Relaxed structures from a DFT study of Cl on Se's site beside Cl on Se's site in the same plane in free-standing monolayer 2H-WSe2

They can include metastable forms and reference structures, such as a clean host or a free molecule. Learned potentials proposed many of the starting structures, and made any amorphous part.

A slab (Cl2Se70W36, charge +2), relaxed in r2SCAN+rVV10:
108
Lattice="19.7951 0 0 -9.8975 17.143 0 0 0 19" pbc="T T F"
Se -0.008 1.895 7.818
Se 3.295 1.919 7.829
Se 6.597 1.91 7.838
Se 9.9 1.909 7.838
Se 13.205 1.912 7.839
Se 16.509 1.91 7.818
Se -1.662 4.759 7.819
Se 1.658 4.766 7.822
Se 4.95 4.767 7.844
Se 8.249 4.766 7.844
Se 11.546 4.767 7.841
Se 14.843 4.775 7.83
Se -3.312 7.614 7.827
Se 0.011 7.608 7.827
Se 3.305 7.617 7.844
Se 6.601 7.62 7.846
Se 9.896 7.62 7.846
Se 13.192 7.62 7.844
Se -4.954 10.473 7.839
Se -1.65 10.469 7.835
Se 1.655 10.471 7.837
Se 4.954 10.473 7.843
Se 8.25 10.473 7.846
Se 11.544 10.473 7.844
Se -6.604 13.33 7.84
Se -3.302 13.331 7.834
Se 0.003 13.331 7.834
Se 3.306 13.331 7.838
Se 6.604 13.328 7.841
Se 9.897 13.327 7.844
Se -8.259 16.182 7.829
Se -4.955 16.193 7.836
Se -1.65 16.193 7.835
Se 1.656 16.193 7.834
Se 4.96 16.191 7.838
Se 8.259 16.179 7.832
W 3.28 0.011 9.495
W 6.594 0.004 9.501
W 9.901 0.002 9.501
W 13.207 0.003 9.501
W 16.516 0.013 9.5
W 1.64 2.865 9.482
W 4.943 2.861 9.508
W 8.248 2.86 9.506
W 11.552 2.863 9.505
W 14.871 2.868 9.5
W 18.141 2.853 9.468
W 0.003 5.703 9.481
W 3.295 5.71 9.513
W 6.598 5.716 9.513
W 9.899 5.716 9.512
W 13.198 5.714 9.511
W 16.486 5.719 9.487
W -1.649 8.548 9.494
W -4.948 8.568 9.509
W 1.65 8.564 9.507
W 4.952 8.57 9.513
W 8.248 8.57 9.515
W 11.545 8.571 9.513
W -3.302 11.423 9.501
W 0.003 11.423 9.499
W 3.303 11.425 9.506
W 6.602 11.427 9.512
W 9.898 11.426 9.514
W 13.193 11.425 9.508
W -4.954 14.286 9.502
W -1.65 14.284 9.499
W 1.654 14.286 9.5
W 4.958 14.286 9.505
W 8.25 14.284 9.512
W 11.544 14.287 9.51
W 9.897 17.134 9.489
Cl -0.006 1.913 11.05
Cl -1.647 4.753 11.047
Se 3.282 1.911 11.163
Se 6.597 1.904 11.171
Se 9.902 1.904 11.17
Se 13.21 1.91 11.164
Se 16.514 1.914 11.166
Se 1.635 4.754 11.163
Se 4.95 4.761 11.178
Se 8.249 4.76 11.177
Se 11.548 4.761 11.177
Se 14.854 4.766 11.17
Se -3.296 7.612 11.167
Se -0.002 7.602 11.163
Se 3.3 7.619 11.177
Se 6.599 7.618 11.182
Se 9.898 7.618 11.181
Se 13.196 7.62 11.178
Se -4.947 10.476 11.173
Se -1.648 10.463 11.16
Se 1.649 10.474 11.17
Se 4.949 10.476 11.178
Se 8.249 10.475 11.181
Se 11.548 10.475 11.181
Se -6.597 13.333 11.172
Se -3.299 13.332 11.166
Se 0.001 13.331 11.165
Se 3.302 13.335 11.169
Se 6.599 13.332 11.177
Se 9.899 13.33 11.18
Se -8.252 16.197 11.168
Se -4.959 16.197 11.162
Se -1.65 16.191 11.165
Se 1.656 16.193 11.166
Se 4.961 16.196 11.165
Se 8.256 16.194 11.17

A slab (Cl2Se70W36), relaxed in r2SCAN+rVV10:
108
Lattice="19.7951 0 0 -9.8975 17.143 0 0 0 19" pbc="T T F"
Se 0.005 1.853 7.611
Se 6.595 1.906 7.838
Se 9.899 1.908 7.846
Se 13.205 1.912 7.836
Se 1.654 4.72 7.85
Se 4.958 4.769 7.84
Se 14.822 4.783 7.833
Se -3.31 7.601 7.832
Se 0.003 7.577 7.833
Se 3.295 7.603 7.848
Se -1.651 10.457 7.849
Se 1.65 10.461 7.847
Se 4.951 10.472 7.849
Se -3.304 13.331 7.847
Se 0.001 13.327 7.841
Se 3.306 13.332 7.846
Se 6.608 13.341 7.85
Se 9.898 13.33 7.845
Se -4.962 16.199 7.839
Se -1.653 16.191 7.846
Se 1.656 16.193 7.845
Se 4.966 16.201 7.832
Se 3.256 1.944 7.873
Se 16.545 1.95 7.865
Se -1.676 4.688 7.866
Se 8.249 4.763 7.853
Se 11.541 4.766 7.853
Se 6.599 7.621 7.854
Se 9.895 7.623 7.855
Se 13.189 7.626 7.856
Se -4.953 10.47 7.851
Se 8.248 10.478 7.855
Se 11.544 10.479 7.856
Se -6.603 13.336 7.85
Se -8.284 16.201 7.868
Se 8.284 16.207 7.855
W 3.287 0.007 9.503
W 6.586 0.003 9.507
W 9.9 0.002 9.507
W 13.215 0.007 9.503
W 16.512 0.01 9.495
W -0.004 0.156 9.499
W -1.407 2.729 9.455
W 1.448 2.778 9.474
W 4.97 2.883 9.509
W 8.244 2.851 9.513
W 11.553 2.853 9.511
W 14.827 2.906 9.501
W -0.01 5.685 9.49
W 3.323 5.701 9.515
W 6.596 5.715 9.517
W 9.895 5.718 9.519
W 13.191 5.721 9.52
W 16.448 5.722 9.497
W -1.649 8.531 9.504
W 1.639 8.548 9.512
W -4.94 8.564 9.519
W 4.941 8.567 9.516
W 8.247 8.574 9.52
W 11.542 8.577 9.522
W -6.598 11.43 9.518
W -3.302 11.421 9.51
W 0.001 11.419 9.506
W 3.301 11.423 9.51
W 6.597 11.433 9.516
W 9.896 11.435 9.521
W -4.954 14.296 9.511
W -1.649 14.281 9.506
W 1.651 14.283 9.505
W 4.957 14.3 9.507
W 8.267 14.279 9.517
W 11.534 14.269 9.519
Se 3.241 1.936 11.129
Se 16.565 1.947 11.111
Cl -1.646 4.718 11.078
Se 6.592 1.901 11.181
Se 9.9 1.902 11.175
Se 13.213 1.907 11.175
Se 1.629 4.713 11.156
Se 4.956 4.761 11.189
Se 8.247 4.758 11.18
Se 11.541 4.758 11.181
Se 14.834 4.772 11.187
Se -3.291 7.601 11.186
Se -0.005 7.576 11.17
Se 3.29 7.604 11.181
Se 6.595 7.62 11.183
Se 9.894 7.621 11.187
Se 13.193 7.625 11.185
Se -4.946 10.473 11.18
Se -1.648 10.453 11.164
Se 1.647 10.464 11.17
Se 4.946 10.475 11.178
Se 8.244 10.48 11.184
Se 11.547 10.482 11.186
Se -6.596 13.34 11.181
Se -3.3 13.333 11.17
Se 0.001 13.327 11.17
Se 3.304 13.337 11.169
Se 6.6 13.345 11.176
Se 9.897 13.334 11.194
Se -8.272 16.215 11.153
Se -4.965 16.204 11.175
Se -1.653 16.19 11.167
Se 1.66 16.193 11.165
Se 4.97 16.209 11.169
Se 8.267 16.221 11.158
Cl 0.01 1.871 11.389

A slab (Cl2Se70W36), relaxed in r2SCAN+rVV10:
108
Lattice="19.7951 0 0 -9.8975 17.143 0 0 0 19" pbc="T T F"
Se 0.007 1.857 7.61
Se 6.598 1.907 7.838
Se 9.901 1.909 7.845
Se 13.207 1.913 7.836
Se 1.656 4.721 7.849
Se 4.961 4.77 7.838
Se 14.825 4.785 7.833
Se -3.308 7.602 7.831
Se 0.006 7.578 7.832
Se 3.298 7.605 7.847
Se -1.649 10.458 7.848
Se 1.653 10.462 7.846
Se 4.954 10.474 7.849
Se -3.302 13.332 7.847
Se 0.003 13.329 7.841
Se 3.309 13.334 7.845
Se 6.611 13.342 7.849
Se 9.901 13.331 7.845
Se -4.96 16.2 7.838
Se -1.651 16.192 7.846
Se 1.659 16.195 7.844
Se 4.968 16.203 7.832
Se 3.259 1.944 7.872
Se 16.547 1.951 7.864
Se -1.674 4.689 7.867
Se 8.251 4.764 7.853
Se 11.544 4.768 7.853
Se 6.602 7.623 7.853
Se 9.897 7.625 7.854
Se 13.191 7.627 7.856
Se -4.951 10.471 7.851
Se 8.251 10.48 7.855
Se 11.547 10.48 7.856
Se -6.601 13.337 7.85
Se -8.282 16.202 7.868
Se 8.287 16.209 7.854
W 3.289 0.009 9.503
W 6.588 0.004 9.507
W 9.902 0.004 9.507
W 13.218 0.008 9.503
W 16.515 0.011 9.494
W -0.001 0.16 9.498
W -1.405 2.729 9.455
W 1.452 2.778 9.474
W 4.971 2.884 9.508
W 8.247 2.852 9.512
W 11.556 2.854 9.511
W 14.83 2.908 9.501
W -0.007 5.686 9.49
W 3.326 5.702 9.513
W 6.599 5.716 9.516
W 9.897 5.72 9.518
W 13.193 5.722 9.519
W 16.45 5.724 9.497
W -1.647 8.532 9.503
W 1.642 8.549 9.51
W -4.937 8.565 9.519
W 4.944 8.568 9.515
W 8.249 8.575 9.52
W 11.544 8.578 9.522
W -6.596 11.432 9.518
W -3.3 11.422 9.51
W 0.004 11.42 9.505
W 3.303 11.425 9.509
W 6.599 11.435 9.516
W 9.899 11.436 9.521
W -4.952 14.297 9.511
W -1.646 14.282 9.506
W 1.654 14.284 9.505
W 4.959 14.301 9.507
W 8.27 14.28 9.517
W 11.536 14.27 9.519
Se 3.245 1.937 11.129
Se 16.567 1.948 11.112
Cl -1.643 4.718 11.077
Se 6.594 1.902 11.18
Se 9.902 1.904 11.175
Se 13.216 1.909 11.175
Se 1.633 4.715 11.154
Se 4.958 4.763 11.187
Se 8.249 4.759 11.179
Se 11.543 4.76 11.18
Se 14.837 4.773 11.187
Se -3.288 7.603 11.186
Se -0.003 7.578 11.169
Se 3.293 7.605 11.179
Se 6.597 7.621 11.182
Se 9.896 7.622 11.187
Se 13.196 7.627 11.185
Se -4.944 10.475 11.18
Se -1.645 10.454 11.163
Se 1.65 10.465 11.169
Se 4.948 10.476 11.178
Se 8.246 10.482 11.184
Se 11.549 10.483 11.186
Se -6.594 13.342 11.182
Se -3.298 13.334 11.17
Se 0.004 13.329 11.169
Se 3.307 13.338 11.168
Se 6.603 13.347 11.177
Se 9.899 13.336 11.194
Se -8.27 16.217 11.152
Se -4.963 16.206 11.174
Se -1.65 16.191 11.167
Se 1.662 16.194 11.165
Se 4.973 16.211 11.169
Se 8.271 16.224 11.158
Cl 0.013 1.877 11.39

A slab (Cl2Se70W36), relaxed in r2SCAN+rVV10:
108
Lattice="19.7951 0 0 -9.8975 17.143 0 0 0 19" pbc="T T F"
Se -1.682 4.792 7.607
Se 3.267 1.93 7.834
Se 6.587 1.914 7.847
Se 9.901 1.912 7.844
Se 13.216 1.915 7.829
Se 4.936 4.767 7.849
Se 8.247 4.767 7.849
Se 11.56 4.768 7.847
Se 3.312 7.624 7.84
Se 13.194 7.624 7.843
Se -4.947 10.472 7.848
Se -1.648 10.461 7.837
Se 1.651 10.473 7.839
Se -3.302 13.331 7.846
Se 0 13.33 7.845
Se 3.305 13.333 7.844
Se -8.267 16.191 7.831
Se -4.965 16.2 7.849
Se -1.653 16.195 7.84
Se 1.657 16.196 7.843
Se 4.962 16.194 7.834
Se 8.258 16.16 7.832
Se -0.075 1.921 7.868
Se 16.561 1.925 7.861
Se 1.618 4.786 7.851
Se 14.881 4.787 7.85
Se -3.307 7.58 7.867
Se 0.014 7.564 7.871
Se 6.602 7.619 7.854
Se 9.9 7.62 7.855
Se 4.952 10.477 7.853
Se 8.252 10.473 7.855
Se 11.55 10.474 7.856
Se -6.604 13.334 7.851
Se 6.602 13.327 7.852
Se 9.902 13.324 7.856
W 3.266 0.022 9.504
W 6.593 0.007 9.506
W 9.898 0.004 9.503
W 13.214 0.014 9.5
W 1.622 2.866 9.491
W 4.925 2.861 9.512
W 8.246 2.862 9.509
W 11.566 2.858 9.505
W 14.865 2.868 9.49
W -1.644 3.134 9.454
W -3.158 5.627 9.494
W -0.167 5.584 9.476
W 3.302 5.743 9.515
W 6.593 5.711 9.516
W 9.903 5.712 9.515
W 13.202 5.736 9.514
W -1.648 8.557 9.502
W 1.684 8.576 9.509
W 4.95 8.57 9.517
W 8.251 8.57 9.521
W 11.553 8.568 9.52
W 14.826 8.57 9.517
W -6.594 11.429 9.517
W -3.292 11.419 9.509
W -0.002 11.417 9.506
W 3.294 11.429 9.512
W 6.602 11.425 9.519
W 9.901 11.422 9.522
W -8.248 14.298 9.519
W -4.955 14.288 9.51
W -1.651 14.289 9.505
W 1.655 14.287 9.505
W 4.95 14.294 9.51
W 8.253 14.279 9.519
W 6.634 17.103 9.499
W 9.883 17.099 9.496
Cl -0.038 1.935 11.076
Se 16.566 1.945 11.111
Se -3.289 7.582 11.149
Se -0.001 7.557 11.13
Se 3.262 1.922 11.17
Se 6.589 1.909 11.17
Se 9.906 1.908 11.167
Se 13.226 1.916 11.166
Se 1.602 4.771 11.155
Se 4.934 4.763 11.181
Se 8.248 4.761 11.178
Se 11.562 4.759 11.175
Se 14.887 4.765 11.155
Se 3.304 7.626 11.189
Se 6.599 7.616 11.183
Se 9.901 7.614 11.183
Se 13.199 7.619 11.192
Se -4.94 10.474 11.181
Se -1.645 10.455 11.173
Se 1.644 10.473 11.18
Se 4.946 10.478 11.18
Se 8.25 10.473 11.187
Se 11.554 10.474 11.185
Se -6.597 13.337 11.179
Se -3.298 13.333 11.169
Se 0 13.332 11.166
Se 3.301 13.338 11.174
Se 6.594 13.332 11.18
Se 9.903 13.329 11.185
Se -8.257 16.207 11.186
Se -4.965 16.205 11.163
Se -1.651 16.195 11.169
Se 1.659 16.199 11.163
Se 4.961 16.205 11.172
Se 8.252 16.177 11.185
Cl -1.656 4.785 11.393

A slab (Cl2Se70W36, net moment 2 μB), relaxed in r2SCAN+rVV10:
108
Lattice="19.7951 0 0 -9.8975 17.143 0 0 0 19" pbc="T T F"
Se 16.371 1.831 7.734
Se 0.01 1.935 7.913
Se 3.304 1.925 7.913
Se 6.596 1.909 7.919
Se 9.881 1.903 7.907
Se 13.154 1.898 7.882
Se -1.617 4.758 7.908
Se 1.687 4.782 7.915
Se 4.964 4.772 7.929
Se 8.255 4.768 7.922
Se 11.551 4.769 7.911
Se 14.858 4.775 7.9
Se -3.297 7.597 7.919
Se 0.022 7.613 7.911
Se 3.317 7.626 7.929
Se 6.611 7.626 7.927
Se 9.907 7.625 7.926
Se 13.205 7.62 7.925
Se -4.948 10.471 7.925
Se -1.65 10.461 7.923
Se 1.654 10.471 7.919
Se 4.959 10.479 7.923
Se 8.258 10.481 7.927
Se 11.552 10.479 7.929
Se -6.603 13.337 7.926
Se -3.307 13.328 7.919
Se -0.01 13.323 7.913
Se 3.29 13.319 7.908
Se 6.608 13.333 7.914
Se 9.903 13.339 7.927
Se -8.266 16.203 7.921
Se -4.962 16.196 7.924
Se -1.663 16.186 7.913
Se 1.629 16.178 7.898
Se 4.924 16.156 7.884
Se 8.266 16.193 7.903
W 17.923 2.735 9.37
W 16.469 0.009 9.525
W 14.841 2.827 9.522
W 3.284 17.134 9.55
W -0.002 0.031 9.571
W 3.281 0.019 9.585
W 6.593 0.004 9.582
W 1.698 2.905 9.578
W 4.953 2.858 9.591
W 8.248 2.858 9.583
W 11.534 2.855 9.566
W -3.272 5.696 9.568
W 0.067 5.732 9.577
W 3.318 5.724 9.6
W 6.613 5.722 9.592
W 9.909 5.716 9.585
W 13.208 5.708 9.579
W -1.642 8.545 9.583
W -4.938 8.564 9.591
W 1.654 8.574 9.59
W 4.963 8.579 9.592
W 8.258 8.577 9.593
W 11.557 8.573 9.592
W -6.595 11.43 9.592
W -3.299 11.423 9.586
W 0.002 11.421 9.582
W 3.3 11.427 9.584
W 6.606 11.436 9.587
W 9.904 11.435 9.594
W -8.248 14.298 9.593
W -4.953 14.287 9.587
W -1.656 14.281 9.579
W 1.642 14.28 9.572
W 4.941 14.274 9.568
W 8.248 14.298 9.582
W -0.008 17.138 9.571
Cl 0.072 1.925 11.199
Se 9.898 1.898 11.24
Se 13.197 1.899 11.209
Se 16.475 1.893 11.218
Se 14.869 4.726 11.217
Cl -1.593 4.811 11.194
Se 11.559 4.752 11.242
Se -3.288 7.589 11.246
Se -1.647 10.461 11.244
Se -3.3 13.332 11.249
Se -0.003 13.33 11.242
Se 3.294 13.336 11.241
Se 6.596 13.347 11.245
Se -8.267 16.214 11.249
Se -4.96 16.199 11.245
Se -1.653 16.188 11.242
Se 1.648 16.189 11.23
Se 4.944 16.193 11.21
Se 8.229 16.227 11.221
Se 3.307 1.915 11.258
Se 6.604 1.904 11.251
Se 1.676 4.776 11.266
Se 4.97 4.766 11.259
Se 8.262 4.761 11.252
Se 0.012 7.619 11.257
Se 3.314 7.634 11.259
Se 6.611 7.625 11.259
Se 9.908 7.618 11.255
Se 13.208 7.607 11.252
Se -4.942 10.472 11.255
Se 1.652 10.48 11.252
Se 4.955 10.487 11.253
Se 8.254 10.484 11.256
Se 11.554 10.479 11.258
Se -6.598 13.339 11.255
Se 9.894 13.347 11.254

A slab (Cl2Se70W36, charge +1, net moment 1 μB), relaxed in r2SCAN+rVV10:
108
Lattice="19.7951 0 0 -9.8975 17.143 0 0 0 19" pbc="T T F"
Se 0.027 1.866 7.782
Se 3.298 1.922 7.845
Se 13.197 1.917 7.845
Se 16.481 1.901 7.788
Se -1.669 4.763 7.846
Se 3.301 13.329 7.849
Se 6.603 13.323 7.848
Se -8.249 16.171 7.834
Se 1.651 16.193 7.848
Se 4.949 16.184 7.831
Se 8.261 16.17 7.826
Se 6.599 1.91 7.856
Se 9.898 1.911 7.857
Se 1.64 4.773 7.853
Se 4.943 4.767 7.866
Se 8.247 4.766 7.865
Se 11.55 4.77 7.865
Se 14.851 4.789 7.861
Se -3.308 7.609 7.866
Se 0.003 7.602 7.865
Se 3.298 7.613 7.866
Se 6.598 7.617 7.865
Se 9.898 7.619 7.867
Se 13.195 7.621 7.869
Se -4.951 10.472 7.863
Se -1.651 10.467 7.86
Se 1.65 10.471 7.857
Se 4.95 10.469 7.859
Se 8.25 10.469 7.861
Se 11.547 10.471 7.864
Se -6.599 13.326 7.857
Se -3.3 13.33 7.855
Se -0.001 13.331 7.853
Se 9.902 13.321 7.853
Se -4.951 16.192 7.851
Se -1.65 16.193 7.853
W 18.167 2.81 9.38
W 3.281 0.005 9.506
W 6.595 0.004 9.518
W 9.9 0.003 9.517
W 13.208 0.005 9.505
W 16.512 0 9.479
W 1.629 2.857 9.489
W 4.946 2.857 9.524
W 8.247 2.858 9.526
W 11.552 2.859 9.522
W 14.857 2.873 9.503
W -3.295 5.72 9.537
W -0.019 5.701 9.528
W 3.287 5.709 9.536
W 6.595 5.715 9.532
W 9.898 5.716 9.532
W 13.201 5.72 9.537
W -4.95 8.572 9.536
W -1.651 8.557 9.528
W 1.65 8.57 9.529
W 4.948 8.568 9.53
W 8.247 8.569 9.532
W 11.547 8.571 9.535
W -3.3 11.427 9.525
W 0.001 11.426 9.521
W 3.301 11.427 9.52
W 6.6 11.426 9.522
W 9.898 11.425 9.527
W 13.195 11.427 9.528
W -4.952 14.287 9.519
W -1.65 14.286 9.518
W 1.653 14.287 9.514
W 4.955 14.287 9.509
W 8.253 14.281 9.513
W 11.546 14.285 9.52
W -9.889 17.133 9.48
Cl -0.006 1.909 11.066
Se 16.548 1.93 11.121
Se 3.277 1.909 11.169
Se 6.596 1.902 11.19
Se 9.903 1.903 11.187
Se 13.216 1.906 11.173
Se 1.629 4.742 11.185
Se 4.945 4.758 11.196
Se 8.247 4.759 11.196
Se 11.548 4.758 11.195
Se 14.852 4.755 11.193
Cl -1.644 4.895 11.218
Se -3.301 7.625 11.201
Se 0.004 7.616 11.19
Se 3.297 7.618 11.197
Se 6.597 7.618 11.198
Se 9.896 7.618 11.2
Se 13.195 7.622 11.204
Se -4.948 10.482 11.195
Se -1.648 10.473 11.188
Se 1.651 10.481 11.189
Se 4.948 10.479 11.19
Se 8.246 10.477 11.194
Se 11.546 10.479 11.197
Se -6.599 13.337 11.188
Se -3.299 13.337 11.185
Se 0.003 13.336 11.182
Se 3.305 13.34 11.179
Se 6.599 13.337 11.18
Se 9.896 13.334 11.188
Se -8.259 16.199 11.175
Se -4.961 16.199 11.177
Se -1.649 16.193 11.182
Se 1.661 16.195 11.175
Se 4.969 16.203 11.163
Se 8.253 16.2 11.157

A slab (Cl2Se70W36, charge +1, net moment 1 μB), relaxed in r2SCAN+rVV10:
108
Lattice="19.7951 0 0 -9.8975 17.143 0 0 0 19" pbc="T T F"
Se -0.011 1.936 7.845
Se 3.303 1.923 7.824
Se 6.599 1.911 7.845
Se 9.894 1.905 7.846
Se 13.189 1.904 7.85
Se 16.454 1.879 7.771
Se -1.628 4.734 7.845
Se 1.693 4.786 7.812
Se 4.966 4.772 7.849
Se 11.55 4.764 7.848
Se 14.85 4.763 7.84
Se -3.303 7.596 7.835
Se 0.018 7.612 7.824
Se 3.316 7.628 7.848
Se -4.95 10.469 7.847
Se -1.649 10.463 7.846
Se 1.655 10.473 7.844
Se 4.957 10.481 7.85
Se 11.548 10.476 7.85
Se -6.605 13.335 7.847
Se -3.304 13.33 7.842
Se -0.003 13.328 7.844
Se 3.298 13.33 7.845
Se 6.602 13.334 7.847
Se -8.269 16.198 7.835
Se -4.959 16.197 7.846
Se -1.655 16.19 7.844
Se 1.645 16.187 7.843
Se 4.945 16.183 7.849
Se 8.251 16.192 7.84
Se 8.257 4.766 7.851
Se 6.61 7.625 7.85
Se 9.904 7.622 7.852
Se 13.199 7.615 7.853
Se 8.254 10.479 7.852
Se 9.896 13.337 7.852
W 3.275 0.019 9.501
W 6.593 0.006 9.508
W 16.494 0.024 9.508
W 19.784 0.005 9.492
W 14.868 2.843 9.508
W 18.004 2.773 9.459
W 1.69 2.913 9.475
W 4.946 2.858 9.511
W 8.248 2.859 9.514
W 11.542 2.86 9.513
W 0.069 5.72 9.475
W 3.313 5.721 9.515
W 6.611 5.721 9.517
W 9.906 5.717 9.518
W 13.203 5.706 9.517
W 16.496 5.702 9.492
W -1.645 8.54 9.501
W -4.94 8.561 9.514
W 1.65 8.567 9.511
W 4.961 8.578 9.516
W 8.255 8.575 9.519
W 11.552 8.573 9.518
W -6.599 11.427 9.513
W -3.301 11.423 9.508
W 0.003 11.42 9.508
W 3.301 11.427 9.513
W 6.605 11.433 9.517
W 9.902 11.431 9.518
W -8.252 14.298 9.514
W -4.954 14.287 9.508
W -1.655 14.282 9.508
W 1.647 14.283 9.51
W 4.949 14.279 9.512
W 8.244 14.295 9.517
W -0.003 17.141 9.51
W 3.294 17.139 9.51
Cl -0.019 1.938 11.047
Cl -1.63 4.726 11.047
Se 3.285 1.917 11.171
Se 6.596 1.906 11.177
Se 9.895 1.901 11.178
Se 13.195 1.904 11.17
Se 16.461 1.884 11.229
Se 1.669 4.772 11.179
Se 4.963 4.765 11.178
Se 8.256 4.762 11.182
Se 11.552 4.758 11.183
Se 14.861 4.753 11.174
Se -3.288 7.595 11.171
Se 0.004 7.599 11.171
Se 3.309 7.629 11.178
Se 6.607 7.624 11.185
Se 9.904 7.621 11.185
Se 13.203 7.615 11.18
Se -4.945 10.472 11.177
Se -1.648 10.457 11.165
Se 1.65 10.472 11.176
Se 4.953 10.482 11.181
Se 8.253 10.48 11.184
Se 11.552 10.478 11.184
Se -6.6 13.338 11.176
Se -3.303 13.331 11.173
Se -0.005 13.327 11.172
Se 3.295 13.332 11.177
Se 6.598 13.338 11.183
Se 9.898 13.34 11.18
Se -8.263 16.211 11.17
Se -4.965 16.201 11.165
Se -1.657 16.188 11.173
Se 1.645 16.187 11.177
Se 4.948 16.188 11.17
Se 8.248 16.206 11.173

A slab (Cl2Se70W36, charge +2), relaxed in HSE06:
108
Lattice="19.7233 0 0 -9.8616 17.0809 0 0 0 19" pbc="T T F"
Se -0.009 1.888 7.823
Se 3.282 1.911 7.834
Se 6.573 1.902 7.843
Se 9.863 1.901 7.844
Se 13.156 1.904 7.844
Se 16.449 1.904 7.825
Se -1.656 4.742 7.823
Se 1.65 4.749 7.827
Se 4.931 4.748 7.847
Se 8.218 4.748 7.847
Se 11.504 4.749 7.845
Se 14.79 4.757 7.836
Se -3.3 7.587 7.832
Se 0.01 7.582 7.831
Se 3.291 7.59 7.846
Se 6.576 7.592 7.847
Se 9.86 7.592 7.848
Se 13.144 7.592 7.847
Se -4.936 10.436 7.844
Se -1.645 10.433 7.84
Se 1.648 10.436 7.842
Se 4.934 10.436 7.846
Se 8.219 10.436 7.848
Se 11.502 10.436 7.847
Se -6.58 13.282 7.845
Se -3.291 13.284 7.841
Se 0.001 13.285 7.841
Se 3.292 13.284 7.844
Se 6.578 13.28 7.845
Se 9.86 13.28 7.848
Se -8.23 16.123 7.834
Se -4.938 16.134 7.842
Se -1.644 16.134 7.841
Se 1.648 16.134 7.842
Se 4.94 16.133 7.844
Se 8.227 16.122 7.836
W 3.267 0.01 9.498
W 6.57 0.004 9.503
W 9.864 0.002 9.504
W 13.158 0.004 9.504
W 16.455 0.013 9.502
W 4.924 2.849 9.508
W 8.217 2.849 9.507
W 18.075 2.844 9.472
W 1.633 2.854 9.485
W 11.51 2.852 9.506
W 14.815 2.856 9.502
W 0.001 5.684 9.484
W 3.281 5.69 9.511
W 6.573 5.695 9.511
W 9.862 5.695 9.511
W 13.15 5.693 9.511
W 16.429 5.698 9.49
W -4.931 8.537 9.509
W -1.644 8.52 9.496
W 1.643 8.535 9.507
W 4.932 8.538 9.511
W 8.217 8.539 9.513
W 11.503 8.54 9.512
W -3.29 11.383 9.503
W 0.002 11.382 9.502
W 3.29 11.385 9.507
W 6.577 11.386 9.511
W 9.861 11.385 9.512
W 13.145 11.384 9.509
W -4.937 14.234 9.504
W -1.645 14.233 9.502
W 1.647 14.235 9.504
W 4.939 14.234 9.507
W 8.219 14.234 9.512
W 11.502 14.236 9.51
W 9.86 17.073 9.491
Cl -0.006 1.904 11.04
Cl -1.641 4.738 11.038
Se 3.272 1.903 11.161
Se 6.573 1.898 11.169
Se 9.864 1.898 11.168
Se 13.16 1.904 11.163
Se 16.451 1.906 11.164
Se 1.631 4.739 11.16
Se 4.931 4.745 11.173
Se 8.218 4.744 11.173
Se 11.504 4.744 11.174
Se 14.798 4.749 11.168
Se -3.285 7.587 11.165
Se -0.002 7.578 11.161
Se 3.287 7.592 11.173
Se 6.574 7.591 11.177
Se 9.861 7.591 11.176
Se 13.147 7.592 11.174
Se -4.931 10.439 11.17
Se -1.643 10.427 11.16
Se 1.643 10.437 11.168
Se 4.931 10.438 11.174
Se 8.218 10.437 11.177
Se 11.505 10.437 11.176
Se -6.575 13.284 11.17
Se -3.289 13.284 11.165
Se 0 13.284 11.164
Se 3.289 13.287 11.168
Se 6.574 13.283 11.174
Se 9.862 13.282 11.175
Se -8.223 16.136 11.167
Se -4.941 16.138 11.161
Se -1.645 16.133 11.165
Se 1.648 16.134 11.166
Se 4.942 16.137 11.164
Se 8.224 16.134 11.168
